Relaxed structures from a DFT study of randomly placed N vacancies in Mo2N (I41/amd); 6.2 per 100 lattice sites, or 19% of the N sites

They can include metastable forms, forms that only their symmetry keeps from distorting, and reference structures, such as a clean host or a free molecule. Many lattices were held, and may come from another functional. Learned potentials proposed many of the starting structures, and made any amorphous part.

A periodic cell (128 Mo and 52 N atoms), relaxed in PBEsol with the lattice free:
180
Lattice="-6.2701 -10.4596 -3.9525 10.4592 -6.2851 -3.942 2.1029 -6.2794 11.8468" pbc="T T T"
Mo 2.094 -14.651 -6.068
N 4.202 -14.623 -5.945
Mo 4.188 -16.743 -5.796
Mo 4.189 -12.512 -5.833
Mo -2.101 -12.554 -4.149
Mo 2.118 -12.557 -4.118
Mo 6.264 -12.552 -4.084
N 2.067 -14.657 -3.951
Mo -4.172 -10.468 -4.045
N 2.091 -10.48 -3.952
Mo 4.179 -10.48 -4.03
Mo 6.284 -8.329 -4.026
N 6.258 -14.647 -3.924
N -2.089 -10.474 -3.897
N 6.266 -10.435 -3.904
Mo 2.09 -8.382 -3.907
Mo 4.17 -14.654 -3.834
Mo 0.005 -14.65 -3.759
Mo 8.378 -10.496 -3.821
Mo 0.012 -10.44 -3.823
Mo 4.179 -12.57 -2.062
Mo -4.161 -8.352 -2.073
Mo 0.094 -8.357 -2.09
Mo 4.121 -8.368 -2.051
Mo 6.276 -6.287 -2.054
Mo 4.201 -4.185 -2.134
N 6.271 -16.765 -1.991
N 2.095 -16.745 -2.002
Mo -4.181 -12.564 -2.044
N 6.294 -12.562 -1.98
Mo 8.409 -12.558 -2.03
N -2.077 -12.539 -2.037
N 2.086 -12.515 -2.027
N -2.018 -8.365 -1.995
Mo 8.37 -8.358 -1.994
N 2.091 -4.216 -1.994
Mo 4.185 -16.733 -1.894
Mo 0.004 -12.55 -1.923
Mo 2.089 -10.405 -1.864
N 6.215 -8.365 -1.935
Mo 2.077 -6.348 -1.876
N 6.282 -4.18 -1.933
Mo 6.243 -14.663 -1.838
Mo 2.08 -14.648 -1.834
Mo -2.067 -10.458 -1.799
Mo 6.289 -10.456 -1.819
Mo -2.124 -6.28 -1.825
Mo 4.149 -6.283 -0.188
Mo 8.381 -6.272 -0.173
Mo 0.027 -2.08 -0.164
Mo -0.004 -14.653 -0.071
Mo 4.187 -14.691 -0.072
Mo -4.178 -10.464 -0.141
Mo 0.004 -10.492 -0.097
Mo 4.182 -10.457 -0.092
Mo 8.346 -10.463 -0.138
Mo 2.092 -8.377 -0.054
Mo 4.172 -18.846 0.042
N 4.138 -12.581 0.019
N 0.01 -8.389 0.008
N 4.196 -8.349 0.042
N 0.014 -4.194 -0.034
N 4.204 -4.186 -0.01
Mo 2.094 -16.744 0.086
Mo 6.233 -16.747 0.091
N -4.17 -12.557 0.059
Mo -2.061 -12.557 0.071
Mo 2.04 -12.561 0.066
Mo 6.275 -12.561 0.102
N 8.391 -12.539 0.061
Mo -2.089 -8.363 0.097
N 8.382 -8.358 0.115
Mo 10.453 -8.354 0.057
Mo -0.005 -6.283 0.077
Mo 2.1 -4.209 0.118
Mo 6.301 -8.398 0.152
Mo 6.215 -18.844 1.835
Mo 2.083 -14.682 1.766
Mo 6.263 -14.654 1.816
Mo -2.073 -14.637 1.795
Mo -2.077 -10.489 1.85
Mo 2.086 -10.503 1.804
Mo 0.001 -16.738 1.893
Mo -0.007 -12.544 1.876
Mo 6.282 -10.481 1.887
Mo 2.035 -6.28 1.883
N 4.161 -6.283 1.93
N -0.006 -2.115 1.904
Mo 2.103 -18.807 1.955
Mo 4.212 -16.768 1.987
N 4.162 -14.695 2.004
N 0.012 -14.642 2.01
N 8.359 -14.64 2.001
N 4.171 -10.467 2
N 8.404 -10.453 1.986
N 0.015 -10.435 1.986
Mo 0.018 -4.232 2.047
Mo 4.221 -12.562 2.098
Mo 10.479 -10.483 2.114
Mo 4.215 -8.363 2.14
Mo 0.009 -8.299 2.087
Mo 6.27 -6.267 2.058
Mo 4.206 -4.184 2.106
Mo -4.244 -12.558 2.181
Mo 8.365 -12.547 2.173
Mo 8.424 -8.367 2.217
Mo 6.315 -20.928 3.811
Mo 2.134 -16.806 3.818
Mo -2.088 -12.561 3.841
Mo 6.292 -12.554 3.839
Mo -2.07 -8.367 3.839
Mo 6.272 -8.323 3.847
Mo 2.089 -4.192 3.788
Mo 4.195 -18.84 3.887
N 6.253 -18.835 3.925
N -2.076 -14.656 3.903
N 2.09 -14.687 3.898
N 6.277 -14.659 3.917
Mo 10.46 -12.49 3.871
N -2.112 -10.467 3.925
N 2.091 -10.489 3.904
Mo 2.078 -8.365 3.86
Mo 0.008 -6.288 3.869
Mo 6.304 -16.751 4.018
Mo -2.087 -16.735 4.018
Mo -4.184 -14.652 4.048
Mo 2.098 -12.569 4.019
N 6.335 -10.432 3.979
N 2.105 -6.266 3.969
Mo 4.237 -6.274 4.014
Mo 0.018 -14.662 4.133
Mo 8.366 -14.689 4.103
Mo 4.186 -14.644 4.098
Mo 0.005 -10.457 4.097
Mo 4.203 -10.477 4.089
Mo 8.445 -10.473 4.095
Mo 2.122 -18.831 5.797
Mo 4.249 -16.763 5.806
Mo 8.345 -16.764 5.847
Mo 0.05 -12.562 5.842
Mo 4.123 -12.578 5.806
Mo 0.005 -8.396 5.819
Mo 4.199 -8.372 5.765
Mo 0.029 -16.741 5.85
N 2.134 -16.73 5.917
N -2.111 -12.581 5.922
N 6.264 -12.6 5.928
Mo 10.472 -10.471 5.947
N 2.108 -8.378 5.937
N 6.315 -8.37 5.919
N 2.099 -4.19 5.899
Mo -2.054 -14.687 6.002
Mo 6.283 -14.703 6.011
Mo 10.477 -14.653 6.044
Mo 2.116 -14.609 5.989
Mo 8.374 -12.594 6.018
N 10.493 -12.527 5.959
Mo -2.055 -10.462 6.019
Mo 2.096 -10.504 5.992
Mo 6.313 -10.481 6.074
Mo 2.087 -6.272 6.089
Mo 0.029 -14.653 7.746
Mo 2.12 -12.549 7.811
Mo 0.016 -10.461 7.778
Mo 4.199 -10.468 7.782
Mo 8.404 -10.468 7.824
N 4.261 -8.353 7.849
N 0.033 -12.563 7.93
N 4.23 -12.575 7.879
N 12.532 -12.561 7.904
N 0.014 -8.328 7.909
Mo 6.329 -12.557 8.003
Mo 10.405 -12.579 8.021
Mo -2.084 -12.528 8
Mo 2.119 -8.358 8.023
Mo 6.366 -8.359 8.008
Mo 2.112 -10.428 9.729
Mo 2.154 -6.28 9.775
N -0.002 -10.474 9.881
Mo 4.195 -8.351 9.938

A periodic cell (128 Mo and 52 N atoms), relaxed in PBEsol with the lattice free:
180
Lattice="-8.3881 4.207 -7.9116 8.3687 4.1909 -7.899 0.0063 -12.5299 -7.8691" pbc="T T T"
N -0.021 -2.081 -21.736
Mo -0.007 -4.212 -21.595
Mo -2.093 -4.143 -19.861
Mo 2.075 -4.14 -19.854
N -2.083 -6.231 -19.707
N -2.115 -2.035 -19.688
Mo 4.181 -6.281 -19.561
Mo -4.207 -6.232 -19.605
Mo -0.01 -2.055 -19.642
Mo 0.045 2.179 -19.612
Mo -0.002 -4.104 -17.883
Mo -0.009 0.071 -17.905
Mo -4.229 -4.152 -17.839
N 2.087 -4.212 -17.773
Mo 4.188 -4.156 -17.832
N -2.113 -4.145 -17.762
N -2.119 0.058 -17.826
N 2.092 0.064 -17.757
Mo 0.007 4.253 -17.798
Mo 2.079 -6.336 -17.643
Mo -2.162 -6.242 -17.608
Mo 2.079 -2.066 -17.644
Mo -2.11 -2.039 -17.6
Mo -4.221 -6.219 -15.921
Mo 4.186 -6.25 -15.918
Mo -4.211 -1.984 -15.907
Mo -0.015 -2.037 -15.902
Mo 4.177 -2.008 -15.863
Mo 0.021 2.21 -15.908
N -4.206 -8.318 -15.758
N 0.003 -8.329 -15.772
N -0.016 -4.149 -15.794
N 0.005 0.107 -15.825
Mo 2.079 4.2 -15.792
Mo -0.025 6.308 -15.805
Mo -6.299 -8.355 -15.663
N 4.18 -8.332 -15.716
Mo -0.03 -6.245 -15.69
Mo -2.112 -4.165 -15.676
Mo 2.08 -4.175 -15.675
Mo 6.277 -4.156 -15.695
N -4.223 -4.09 -15.743
N 4.174 -4.126 -15.743
Mo -2.133 0.046 -15.736
Mo 2.136 0.025 -15.689
Mo -2.046 4.227 -15.727
Mo -2.098 -8.356 -15.649
Mo 6.283 -2.027 -13.957
Mo -2.098 2.138 -13.98
Mo 2.09 2.131 -13.993
Mo 2.004 6.259 -13.973
Mo -6.302 -6.254 -13.885
Mo 2.007 -6.254 -13.926
Mo -2.073 -6.248 -13.873
Mo 6.272 -6.234 -13.87
Mo -2.109 -2.02 -13.904
Mo 2.08 -2.049 -13.926
Mo -4.192 0.033 -13.888
Mo 4.177 0.023 -13.861
Mo -2.06 6.305 -13.935
N 4.127 -6.279 -13.81
N -4.188 -6.233 -13.826
N -0.01 -2.098 -13.843
N 4.187 -2.068 -13.78
N -4.219 -2.046 -13.804
N -4.228 2.108 -13.781
N 4.2 2.109 -13.765
N -0.002 2.159 -13.813
Mo -0.008 4.231 -13.825
Mo -4.195 -8.344 -13.671
Mo -0.001 -8.258 -13.68
Mo -0.005 -4.21 -13.714
Mo 4.178 -4.174 -13.679
Mo -6.289 -2.017 -13.726
Mo -0.011 0.027 -13.729
Mo 4.22 -8.345 -13.608
Mo -4.19 -4.138 -13.65
Mo -2.092 -8.327 -11.968
Mo 2.093 -4.17 -12.011
Mo -2.105 -4.147 -12.022
Mo 6.297 -4.147 -12.013
Mo -2.081 0.032 -11.978
Mo 2.082 0.025 -11.958
Mo 6.286 0.029 -12.02
Mo -2.095 4.214 -11.991
Mo -0.007 6.291 -11.974
Mo -0.003 -6.262 -11.918
Mo -6.283 -4.06 -11.937
N 6.315 -2.056 -11.856
Mo -6.29 0.001 -11.875
N -6.307 2.062 -11.869
N -2.115 2.118 -11.88
N 2.094 2.124 -11.889
N 2.082 6.297 -11.868
N -6.276 -6.17 -11.804
N -2.078 -6.222 -11.771
N 2.076 -6.248 -11.844
N -2.155 -2.071 -11.811
N 2.087 -2.084 -11.829
Mo -0.019 -2.033 -11.761
Mo 2.084 4.203 -11.791
Mo 0.009 -10.435 -11.674
Mo 2.107 -8.334 -11.736
Mo -4.187 -6.271 -11.745
Mo 4.179 -6.274 -11.716
Mo -4.278 -2.051 -11.703
Mo 4.189 -2.065 -11.679
Mo -4.223 2.101 -11.679
Mo -0.007 2.093 -11.707
Mo 4.19 2.15 -11.655
Mo -4.258 0.028 -9.968
Mo -0.011 0.04 -10.019
Mo 4.199 0.044 -9.965
Mo -4.213 4.196 -9.98
Mo 0.073 4.205 -9.99
N -2.039 -8.357 -9.883
Mo 0.062 -8.343 -9.937
N -2.079 -4.179 -9.9
N 2.075 -4.201 -9.893
N -2.148 -0.008 -9.883
N 2.086 0.029 -9.873
N 6.335 0.074 -9.919
N -6.344 4.153 -9.895
N -2.057 4.214 -9.877
Mo 4.184 4.2 -9.93
Mo -2.08 -10.484 -9.759
Mo 2.091 -10.416 -9.757
Mo -4.186 -4.147 -9.792
Mo 4.181 -4.137 -9.78
Mo -6.293 -2.064 -9.837
Mo -6.344 2.006 -9.767
Mo -2.122 2.11 -9.783
Mo 2.083 2.157 -9.798
Mo 6.309 2.181 -9.77
Mo 2.095 -6.299 -9.747
Mo -2.116 -6.243 -9.657
Mo 0.002 -4.137 -9.714
Mo -2.1 -2.092 -9.704
Mo 2.098 -2.096 -9.727
Mo 6.288 -2.049 -9.74
Mo 0.007 -10.427 -8.005
Mo 2.095 -8.359 -7.97
Mo 0.015 -6.182 -7.979
Mo -4.213 -2.121 -7.973
Mo 4.205 -2.119 -7.969
Mo -4.213 2.095 -8.014
Mo -0.01 2.111 -7.994
Mo 4.189 2.113 -8.039
Mo 2.081 4.182 -7.998
Mo 6.271 4.19 -7.969
Mo 0.009 -2.099 -7.894
N -4.232 -0.023 -7.883
N 0.006 -0.037 -7.928
N 4.239 -0.011 -7.888
N 8.355 4.168 -7.902
N 0.022 -8.301 -7.843
Mo -2.098 -4.153 -7.811
Mo 2.104 -4.185 -7.81
Mo -2.093 0.002 -7.796
Mo 2.093 0.002 -7.77
Mo -2.06 -2.08 -6.066
Mo 2.051 -2.088 -6.059
Mo -2.105 2.098 -6.074
Mo 2.089 2.059 -6.065
N 0.016 -6.23 -5.889
Mo 0.015 -4.167 -5.916
N -4.242 2.093 -5.897
N -0.003 2.115 -5.914
N 4.205 2.108 -5.923
Mo -4.161 0.011 -5.805
Mo -0.003 -0.028 -5.847
Mo 4.166 0.002 -5.811
Mo 0.007 -8.338 -5.744
Mo 0.001 -2.112 -4.084
Mo 2.087 -0.014 -4.066
N -2.091 -2.083 -3.967
N -2.092 2.104 -3.978
N 2.082 2.095 -3.973
Mo -2.084 0.007 -3.909
Mo -0.071 0.012 -2.084

A periodic cell (128 Mo and 52 N atoms), relaxed in PBEsol with the lattice free:
180
Lattice="-8.3682 8.3644 -0.0034 2.0944 2.0982 -11.8366 -10.4716 -10.4651 -3.9408" pbc="T T T"
Mo -10.446 2.032 -13.991
Mo -10.473 -6.279 -13.907
Mo -6.271 -2.096 -13.871
Mo -8.36 0.01 -13.853
Mo -14.634 2.098 -13.922
N -8.373 -6.281 -13.772
Mo -14.662 -2.085 -13.8
Mo -10.459 -2.065 -13.841
N -8.4 -2.068 -13.806
N -12.533 2.04 -13.761
Mo -8.398 -8.374 -13.677
Mo -8.374 -4.174 -13.721
Mo -4.223 -4.193 -13.705
Mo -12.558 -4.141 -13.703
Mo -12.555 -0.011 -13.748
Mo -6.281 -4.175 -11.953
Mo -10.465 -4.085 -11.968
Mo -14.643 -0.075 -11.953
Mo -10.451 -0.103 -11.97
Mo -2.087 0.001 -11.98
Mo -6.352 8.362 -11.984
Mo -6.307 0.073 -11.949
N -10.418 2.035 -11.872
N -2.118 2.107 -11.878
Mo -6.292 4.162 -11.931
Mo -2.094 4.207 -11.881
Mo -8.381 6.285 -11.903
N -10.471 -6.206 -11.806
Mo -12.547 -2.079 -11.837
N -6.369 -2.054 -11.786
N -14.633 2.051 -11.822
Mo -4.234 2.094 -11.77
Mo 0.007 2.11 -11.75
Mo -10.447 4.165 -11.762
N -10.481 6.254 -11.847
N -6.284 6.265 -11.818
Mo -8.374 -6.302 -11.686
Mo -8.484 -2.078 -11.719
Mo -4.218 -2.085 -11.722
Mo -12.534 2.111 -11.674
Mo -8.312 2.062 -11.725
Mo -4.175 6.29 -11.649
Mo -12.567 -4.131 -9.993
Mo -14.645 -2.111 -9.956
Mo -12.545 -0.057 -9.995
Mo -16.734 -0.018 -9.965
Mo -4.202 0.015 -10.035
Mo -0.011 0.036 -9.967
Mo -12.495 4.174 -9.956
Mo -8.429 4.185 -9.955
Mo -4.213 4.196 -10.021
N -10.453 -4.182 -9.881
N -6.25 -4.176 -9.859
Mo -10.453 -2.096 -9.903
N -14.654 -0.025 -9.861
N -10.454 0.021 -9.883
N -6.29 0.014 -9.865
N -2.105 -0.023 -9.894
Mo -6.313 2.1 -9.944
N -6.249 8.367 -9.891
Mo -8.377 -4.199 -9.801
Mo -8.372 0.013 -9.794
Mo -10.448 2.12 -9.773
Mo -2.073 2.106 -9.791
N -6.323 4.174 -9.828
N -2.119 4.227 -9.806
Mo -10.459 6.218 -9.761
Mo -10.444 -6.276 -9.72
Mo -6.298 -6.272 -9.739
Mo -6.335 -2.093 -9.703
Mo -6.277 6.274 -9.733
Mo -12.554 -2.098 -8.073
Mo -12.577 -6.266 -7.996
Mo -8.364 -6.263 -7.95
Mo -16.731 -2.187 -7.987
Mo -8.414 -2.114 -7.966
Mo -4.181 -2.088 -8.032
Mo -12.541 2.076 -8.04
Mo -8.371 2.059 -7.981
Mo 0.005 2.109 -8.001
Mo -10.457 4.174 -7.976
Mo -8.389 6.27 -8.038
Mo -4.19 6.364 -8.04
N -12.559 -4.17 -7.903
N -4.211 -4.188 -7.88
N -16.71 -0.057 -7.857
N -12.5 -0.022 -7.886
N -4.233 0.04 -7.94
N -8.373 4.157 -7.854
N -4.189 4.233 -7.905
N -8.342 8.373 -7.892
Mo -10.451 -8.376 -7.771
Mo -14.704 -4.159 -7.794
Mo -10.415 -4.172 -7.793
Mo -6.335 -4.193 -7.791
Mo -14.625 0.002 -7.765
Mo -10.398 -0.031 -7.785
Mo -6.338 0.014 -7.769
Mo -2.104 0.012 -7.796
Mo -4.18 2.112 -7.793
Mo -6.219 8.357 -7.81
Mo -6.271 4.161 -7.728
Mo -2.097 4.169 -7.728
Mo -10.462 -6.267 -6.073
Mo -6.276 -6.269 -6.055
Mo -6.288 -2.103 -6.08
Mo -2.097 -2.066 -6.082
Mo -10.444 2.054 -6.099
Mo -8.366 -4.183 -5.977
N -12.562 -2.103 -5.964
N -4.182 -2.077 -5.952
Mo -8.368 -0.004 -6.01
Mo -6.249 2.093 -5.982
Mo -2.156 2.103 -5.998
N -4.189 6.248 -5.953
N -12.578 -6.274 -5.891
N -8.372 -6.277 -5.865
N -16.737 -2.128 -5.892
Mo -10.462 -2.106 -5.891
N -8.37 -2.096 -5.896
N -12.527 2.084 -5.937
N -8.35 2.086 -5.871
N -0.035 2.083 -5.905
N -8.373 6.255 -5.942
Mo -6.272 6.263 -5.854
Mo -12.573 -4.181 -5.772
Mo -4.196 -4.191 -5.78
Mo -14.652 -2.097 -5.837
Mo -16.722 -0.033 -5.785
Mo -12.547 -0.027 -5.757
Mo -4.177 0.034 -5.845
Mo -8.326 4.181 -5.755
Mo -4.195 4.151 -5.814
Mo -8.365 8.357 -5.801
Mo -10.438 -4.093 -4.056
Mo -10.43 -0.088 -4.067
Mo -6.233 0.002 -4.125
Mo -2.098 0.001 -4.091
Mo -10.471 -8.362 -4.021
N -14.661 -6.202 -3.975
N -10.466 -6.206 -3.975
Mo -6.245 -4.185 -4.049
N -6.35 -2.085 -3.976
Mo -14.638 -0.062 -4.013
N -10.452 2.043 -3.984
N -14.654 2.053 -3.955
Mo -4.194 2.088 -4.006
Mo -6.27 4.208 -4.023
N -10.444 6.254 -4.004
Mo -14.646 -4.139 -3.918
N -18.772 -2.115 -3.946
Mo -12.548 -2.123 -3.876
N -6.287 2.102 -3.877
N -2.097 2.093 -3.91
Mo -10.455 4.172 -3.886
Mo -8.329 6.275 -3.852
Mo -8.374 -6.302 -3.772
Mo -12.575 -6.249 -3.791
Mo -16.643 -2.143 -3.795
Mo -8.485 -2.086 -3.817
Mo -4.202 -2.117 -3.847
Mo -12.545 2.084 -3.834
Mo -8.388 2.144 -3.771
Mo -4.197 -0.008 -2.112
Mo 0.004 0.005 -2.085
Mo -12.486 4.171 -2.095
Mo -8.401 4.191 -2.069
Mo -4.197 4.218 -2.139
Mo -6.271 6.267 -2.057
N -6.231 -4.199 -1.963
N -10.474 0.03 -1.985
N -6.3 0.006 -2.026
N -2.105 -0.019 -2.012
Mo -6.306 -2.093 -1.865
Mo -8.388 0.003 -1.9
Mo -10.479 2.134 -1.894
N -6.297 4.188 -1.912
Mo -10.486 6.239 -1.915
Mo -6.319 2.093 -1.78
Mo -2.083 2.107 -1.815
